Relaxed surfaces of Co5Ir2Pd8 (I4/m)

Miller indices refer to the conventional cell with roughly a = 6.1 Å, c = 11.1 Å. A slab's termination, or an adsorbate's site, needn't be the most stable one. Unless it was free, the lattice is the bulk crystal's, which may come from another functional.

A (213) slab (20 Co, 8 Ir and 32 Pd atoms, net moment 61.5 μB), relaxed in r2SCAN:
60
Lattice="7.048 0 0 2.6048 13.2966 0 0 0 21.0575" pbc="T T F"
Pd 6.106 11.251 7.129
Pd 4.508 3.244 7.198
Pd 7.188 4.099 7.246
Pd 5.027 5.915 7.173
Pd 5.59 8.591 7.181
Pd 8.735 12.109 7.225
Ir 3.873 0.612 7.328
Pd 6.629 1.442 7.286
Co 2.049 2.313 7.346
Co 2.559 4.976 7.306
Pd 7.757 6.766 7.256
Co 3.064 7.786 7.349
Co 3.569 10.29 7.342
Co 4.142 13.037 7.314
Ir 8.236 9.454 7.365
Pd 3.468 6.221 9.331
Pd 2.976 3.551 9.41
Co 1.593 8.077 9.393
Ir 3.991 8.898 9.361
Co 2.104 10.608 9.374
Pd 4.536 11.546 9.381
Co 9.61 13.274 9.426
Pd 2.4 0.888 9.482
Pd 5.113 1.749 9.51
Co 7.506 2.744 9.503
Ir 5.633 4.421 9.476
Co 8.019 5.208 9.465
Pd 6.187 7.078 9.453
Pd 6.643 9.74 9.499
Pd 7.189 12.391 9.468
Pd 1.935 6.535 11.547
Pd 0.861 1.206 11.604
Co 6.077 3.076 11.592
Ir 1.415 3.863 11.582
Pd 4.072 4.733 11.647
Co 6.59 5.54 11.554
Pd 4.648 7.396 11.576
Co 7.091 8.307 11.631
Pd 2.464 9.19 11.589
Pd 3.01 11.841 11.559
Co 5.455 0.207 11.664
Pd 3.58 2.063 11.726
Pd 5.117 10.034 11.676
Co 7.549 10.973 11.683
Ir 5.662 12.682 11.697
Co 3.984 0.498 13.709
Co 4.999 5.972 13.711
Ir 3.175 7.672 13.73
Co 5.511 8.544 13.743
Co 6.083 11.291 13.715
Ir 8.465 12.126 13.692
Pd 6.339 1.518 13.801
Co 4.489 3.308 13.752
Pd 6.908 4.185 13.812
Pd 7.467 6.842 13.772
Pd 7.966 9.472 13.833
Pd 2.021 2.369 13.884
Pd 2.54 5.04 13.859
Pd 3.547 10.33 13.929
Pd 4.062 12.99 13.876

A (213) slab with H2O added as an adsorbate (20 Co, 2 H, 8 Ir, 1 O and 32 Pd atoms, net moment 60.8 μB), relaxed in r2SCAN with the first 30 atoms held:
63
Lattice="7.048 0 0 2.6048 13.2966 0 0 0 21.0575" pbc="T T F"
Pd 4.508 3.244 5.948
Pd 5.027 5.915 5.923
Pd 5.59 8.591 5.931
Pd 6.106 11.251 5.879
Pd 6.629 1.442 6.036
Pd 7.188 4.099 5.996
Pd 7.757 6.766 6.006
Pd 8.735 12.109 5.975
Ir 3.873 0.612 6.078
Co 2.049 2.313 6.096
Co 2.559 4.976 6.056
Co 3.064 7.786 6.099
Ir 8.236 9.454 6.115
Co 3.569 10.29 6.092
Co 4.142 13.037 6.064
Pd 3.468 6.221 8.081
Co 1.593 8.077 8.143
Ir 3.991 8.898 8.111
Co 2.104 10.608 8.124
Pd 4.536 11.546 8.131
Pd 2.4 0.888 8.232
Pd 2.976 3.551 8.16
Ir 5.633 4.421 8.226
Co 8.019 5.208 8.215
Pd 6.187 7.078 8.203
Pd 6.643 9.74 8.249
Pd 7.189 12.391 8.218
Co 9.61 13.274 8.176
Pd 5.113 1.749 8.26
Co 7.506 2.744 8.253
Pd 0.866 1.204 10.342
Co 6.079 3.074 10.339
Ir 1.422 3.861 10.325
Co 6.593 5.547 10.294
Pd 1.937 6.538 10.289
Pd 4.645 7.396 10.322
Pd 2.46 9.194 10.339
Pd 3.013 11.84 10.307
Co 5.456 0.202 10.408
Pd 4.083 4.722 10.424
Co 7.086 8.307 10.379
Pd 5.115 10.036 10.424
Co 7.548 10.976 10.431
Ir 5.664 12.687 10.443
Pd 3.6 2.071 10.508
Ir 8.47 12.123 12.442
Co 3.986 0.472 12.464
Pd 6.346 1.509 12.525
Pd 6.907 4.199 12.546
Co 4.997 5.996 12.455
Pd 7.463 6.853 12.519
Ir 3.165 7.68 12.476
Co 5.507 8.552 12.489
Co 6.079 11.292 12.46
Pd 1.98 2.38 12.616
Co 4.468 3.318 12.611
Pd 2.512 5.064 12.603
Pd 7.964 9.476 12.585
Pd 4.064 12.995 12.624
Pd 3.54 10.333 12.682
O 4.487 3.205 14.77
H 5.4 3.367 15.045
H 3.982 3.982 15.045

A (213) slab with NH3 added as an adsorbate (20 Co, 3 H, 8 Ir, 1 N and 32 Pd atoms, net moment 60.1 μB), relaxed in r2SCAN with the first 30 atoms held:
64
Lattice="7.048 0 0 2.6048 13.2966 0 0 0 21.0575" pbc="T T F"
Pd 4.508 3.244 5.948
Pd 5.027 5.915 5.923
Pd 5.59 8.591 5.931
Pd 6.106 11.251 5.879
Pd 6.629 1.442 6.036
Pd 7.188 4.099 5.996
Pd 7.757 6.766 6.006
Pd 8.735 12.109 5.975
Ir 3.873 0.612 6.078
Co 2.049 2.313 6.096
Co 2.559 4.976 6.056
Co 3.064 7.786 6.099
Ir 8.236 9.454 6.115
Co 3.569 10.29 6.092
Co 4.142 13.037 6.064
Pd 3.468 6.221 8.081
Co 1.593 8.077 8.143
Ir 3.991 8.898 8.111
Co 2.104 10.608 8.124
Pd 4.536 11.546 8.131
Pd 2.4 0.888 8.232
Pd 2.976 3.551 8.16
Ir 5.633 4.421 8.226
Co 8.019 5.208 8.215
Pd 6.187 7.078 8.203
Pd 6.643 9.74 8.249
Pd 7.189 12.391 8.218
Co 9.61 13.274 8.176
Pd 5.113 1.749 8.26
Co 7.506 2.744 8.253
Co 6.077 3.076 10.343
Ir 1.418 3.869 10.329
Co 6.591 5.544 10.303
Pd 1.947 6.538 10.306
Pd 4.621 7.405 10.34
Pd 2.477 9.184 10.35
Pd 3.011 11.843 10.301
Co 5.462 0.214 10.412
Pd 0.864 1.211 10.354
Pd 4.074 4.737 10.386
Co 7.093 8.303 10.364
Pd 5.12 10.036 10.419
Co 7.554 10.978 10.429
Ir 5.667 12.685 10.442
Pd 3.579 2.066 10.475
Co 5.017 5.941 12.439
Ir 8.473 12.132 12.442
Co 3.99 0.498 12.455
Co 4.497 3.308 12.493
Pd 7.45 6.844 12.51
Co 5.528 8.569 12.482
Co 6.088 11.296 12.46
Pd 6.345 1.518 12.557
Pd 2.026 2.367 12.638
Pd 6.919 4.18 12.564
Pd 2.539 5.025 12.592
Ir 3.18 7.675 12.584
Pd 7.962 9.484 12.57
Pd 4.067 13 12.622
Pd 3.552 10.362 12.664
N 2.925 7.685 14.707
H 1.997 7.355 14.953
H 3.612 7.082 15.147
H 3.04 8.63 15.059
